Relaxed structures: P6/mmm NbB2(10-11) on P63/mmc WSe2(0001)

5 cells of NbB2(10-11) on 7 of WSe2(0001), with [1-543] along [5-4-10]; the film is strained by +2.2% and −2.4% in the plane and +0.5% along its normal. The learned potential PET-MAD placed the film on the substrate, for up to three pairs of terminations. DFT then relaxed up to 6 Å on each side of the interface, with the rest of the substrate held and the rest of the film rigid, and the same atoms of each slab alone.

The interface (60 B, 30 Nb, 56 Se and 28 W atoms), relaxed in r2SCAN+rVV10:
174
Lattice="-1.6497 8.5719 0 -6.5986 -5.7146 0 0 0 50.4" pbc="T T F"
Se -6.592 -1.912 6.863
Se -3.293 -1.912 6.863
Se -4.942 0.946 6.863
Se -1.643 0.946 6.863
Se -6.592 3.803 6.863
Se -3.293 3.803 6.863
Se -1.643 6.66 6.863
W -6.595 -3.817 8.527
W -4.945 -0.959 8.527
W -1.646 -0.959 8.527
W -6.595 1.898 8.527
W -3.296 1.898 8.527
W -4.945 4.755 8.527
W -1.646 4.755 8.527
Se -6.595 -1.912 10.187
Se -3.296 -1.912 10.187
Se -4.945 0.945 10.187
Se -1.646 0.945 10.187
Se -6.595 3.803 10.187
Se -3.296 3.803 10.187
Se -1.646 6.66 10.187
Se -6.599 -3.81 13.503
Se -4.949 -0.952 13.503
Se -1.65 -0.952 13.503
Se -6.599 1.905 13.503
Se -3.299 1.905 13.503
Se -4.949 4.762 13.503
Se -1.65 4.762 13.503
W -6.599 -1.905 15.169
W -3.299 -1.905 15.169
W -4.949 0.952 15.169
W -1.65 0.952 15.169
W -6.599 3.81 15.169
W -3.299 3.81 15.169
W -1.65 6.667 15.169
Se -6.599 -3.81 16.835
Se -4.949 -0.952 16.835
Se -1.65 -0.952 16.835
Se -6.599 1.905 16.835
Se -3.299 1.905 16.835
Se -4.949 4.762 16.835
Se -1.65 4.762 16.835
Se -6.599 -1.905 20.045
Se -3.299 -1.905 20.045
Se -4.949 0.952 20.045
Se -1.65 0.952 20.045
Se -6.599 3.81 20.045
Se -3.299 3.81 20.045
Se -1.65 6.667 20.045
W -6.599 -3.81 21.711
W -4.949 -0.952 21.711
W -1.65 -0.952 21.711
W -6.599 1.905 21.711
W -3.299 1.905 21.711
W -4.949 4.762 21.711
W -1.65 4.762 21.711
Se -6.599 -1.905 23.377
Se -3.299 -1.905 23.377
Se -4.949 0.952 23.377
Se -1.65 0.952 23.377
Se -6.599 3.81 23.377
Se -3.299 3.81 23.377
Se -1.65 6.667 23.377
Se -4.941 -2.859 26.557
Se -6.604 0.001 26.577
Se -3.253 -0.008 26.596
Se -0.008 0.003 26.599
Se -4.917 2.851 26.565
Se -1.638 2.872 26.615
Se -3.259 5.72 26.619
W -4.94 -0.944 28.212
W -6.583 1.917 28.221
W -4.939 4.762 28.224
W -6.579 -3.805 28.252
W -1.625 -0.962 28.302
W -3.283 1.896 28.263
W -1.621 4.763 28.297
Se -4.925 -2.834 29.876
Se -3.315 -0.029 29.918
Se -6.538 0.05 29.914
Se -8.19 2.883 29.944
Se -4.944 2.863 29.878
Se -1.625 2.835 29.958
Se -3.313 5.664 29.957
B -4.354 -3.727 32.58
B -6.327 -1.444 32.595
B -2.047 0.285 32.593
B -4.032 2.565 32.574
B -1.71 6.565 32.601
Nb -6.263 -5.38 32.891
Nb -3.941 -1.356 32.946
Nb -5.93 0.9 32.925
Nb -1.641 2.642 32.887
Nb -3.612 4.947 32.91
B -5.809 -2.989 33.021
B -1.522 -1.261 33.011
B -3.503 1.026 33.02
B -5.482 3.303 33.026
B -1.191 5.014 33.011
B -6.665 -3.727 34.559
B -2.37 -2.006 34.577
B -4.35 0.282 34.579
B -6.333 2.563 34.567
B -2.045 4.275 34.564
Nb -4.25 -3.632 34.951
Nb -6.233 -1.349 34.953
Nb -1.934 0.377 34.955
Nb -3.916 2.662 34.952
Nb -1.609 6.656 34.955
B -6.114 -5.249 35.268
B -3.804 -1.246 35.276
B -5.784 1.039 35.274
B -1.494 2.751 35.267
B -3.474 5.038 35.269
B -4.685 -2.013 36.671
B -0.393 -0.297 36.67
B -6.664 0.272 36.669
B -2.373 1.989 36.671
B -4.354 4.274 36.672
Nb -6.557 -3.638 37.027
Nb -2.263 -1.921 37.029
Nb -4.241 0.367 37.032
Nb -6.224 2.649 37.03
Nb -1.936 4.363 37.026
B -4.121 -3.523 37.371
B -6.1 -1.238 37.371
B -1.811 0.477 37.371
B -3.791 2.763 37.371
B -1.481 6.763 37.371
B -4.991 -4.277 38.77
B -6.971 -1.991 38.77
B -2.682 -0.277 38.77
B -4.661 2.009 38.77
B -2.352 6.009 38.77
Nb -4.528 -1.874 39.119
Nb -0.239 -0.16 39.119
Nb -6.508 0.411 39.119
Nb -2.219 2.126 39.119
Nb -4.198 4.412 39.119
B -6.392 -3.49 39.468
B -2.103 -1.775 39.468
B -4.082 0.51 39.468
B -6.062 2.796 39.468
B -1.773 4.511 39.468
B -2.965 -2.523 40.869
B -4.944 -0.237 40.869
B -0.655 1.478 40.869
B -6.924 2.049 40.869
B -2.635 3.763 40.869
Nb -4.82 -4.128 41.203
Nb -6.8 -1.842 41.203
Nb -2.511 -0.127 41.203
Nb -4.49 2.159 41.203
Nb -2.181 6.159 41.203
B -4.394 -1.759 41.564
B -0.104 -0.045 41.564
B -6.373 0.526 41.564
B -2.084 2.241 41.564
B -4.064 4.527 41.564
B -5.235 -2.485 43.163
Nb -2.802 -2.38 43.207
B -0.946 -0.771 43.163
B -7.215 -0.2 43.163
Nb -4.782 -0.094 43.207
B -2.926 1.515 43.163
Nb -0.493 1.62 43.207
Nb -6.762 2.192 43.207
B -4.905 3.801 43.163
Nb -2.472 3.906 43.207
B -4.73 -4.051 43.593
B -6.71 -1.765 43.593
B -2.421 -0.051 43.593
B -4.4 2.235 43.593
B -2.091 6.235 43.593

The strained slab of P6/mmm NbB2(10-11) alone (60 B and 30 Nb atoms), relaxed in r2SCAN+rVV10:
90
Lattice="-1.6497 8.5719 0 -6.5986 -5.7146 0 0 0 25.6" pbc="T T F"
B -4.319 -3.679 7.28
B -6.298 -1.394 7.28
B -2.009 0.321 7.28
B -3.989 2.606 7.28
B -1.679 6.607 7.28
Nb -6.223 -5.328 7.681
B -5.784 -2.95 7.666
Nb -3.913 -1.328 7.681
B -1.495 -1.236 7.666
Nb -5.893 0.958 7.681
B -3.474 1.05 7.666
Nb -1.604 2.672 7.681
B -5.454 3.336 7.666
Nb -3.583 4.958 7.681
B -1.165 5.05 7.666
B -6.634 -3.686 9.312
B -2.345 -1.972 9.312
B -4.325 0.314 9.312
B -6.304 2.6 9.312
B -2.015 4.314 9.312
Nb -4.234 -3.599 9.68
Nb -6.213 -1.314 9.68
Nb -1.924 0.401 9.68
Nb -3.904 2.687 9.68
Nb -1.594 6.687 9.68
B -6.092 -5.216 10.004
B -3.783 -1.216 10.004
B -5.763 1.07 10.004
B -1.473 2.784 10.004
B -3.453 5.07 10.004
B -4.666 -1.984 11.397
B -0.377 -0.27 11.397
B -6.646 0.302 11.397
B -2.357 2.016 11.397
B -4.336 4.302 11.397
Nb -6.536 -3.608 11.761
Nb -2.247 -1.893 11.761
Nb -4.226 0.393 11.761
Nb -6.206 2.678 11.761
Nb -1.917 4.393 11.761
B -4.103 -3.494 12.1
B -6.083 -1.208 12.1
B -1.794 0.506 12.1
B -3.773 2.792 12.1
B -1.464 6.792 12.1
B -4.974 -4.248 13.499
B -6.953 -1.962 13.499
B -2.664 -0.247 13.499
B -4.644 2.038 13.499
B -2.334 6.039 13.499
Nb -4.511 -1.845 13.848
Nb -0.221 -0.13 13.848
Nb -6.49 0.441 13.848
Nb -2.201 2.155 13.848
Nb -4.181 4.441 13.848
B -6.374 -3.46 14.197
B -2.085 -1.746 14.197
B -4.065 0.54 14.197
B -6.044 2.826 14.197
B -1.755 4.54 14.197
B -2.947 -2.493 15.598
B -4.927 -0.207 15.598
B -0.637 1.507 15.598
B -6.906 2.078 15.598
B -2.617 3.793 15.598
Nb -4.803 -4.098 15.932
Nb -6.782 -1.812 15.932
Nb -2.493 -0.098 15.932
Nb -4.473 2.188 15.932
Nb -2.163 6.188 15.932
B -4.376 -1.73 16.294
B -0.087 -0.015 16.294
B -6.356 0.556 16.294
B -2.066 2.27 16.294
B -4.046 4.556 16.294
B -5.218 -2.456 17.892
Nb -2.785 -2.351 17.936
B -0.929 -0.742 17.892
B -7.197 -0.17 17.892
Nb -4.764 -0.065 17.936
B -2.908 1.544 17.892
Nb -0.475 1.65 17.936
Nb -6.744 2.221 17.936
B -4.888 3.83 17.892
Nb -2.455 3.935 17.936
B -4.713 -4.021 18.322
B -6.692 -1.736 18.322
B -2.403 -0.021 18.322
B -4.383 2.264 18.322
B -2.073 6.265 18.322
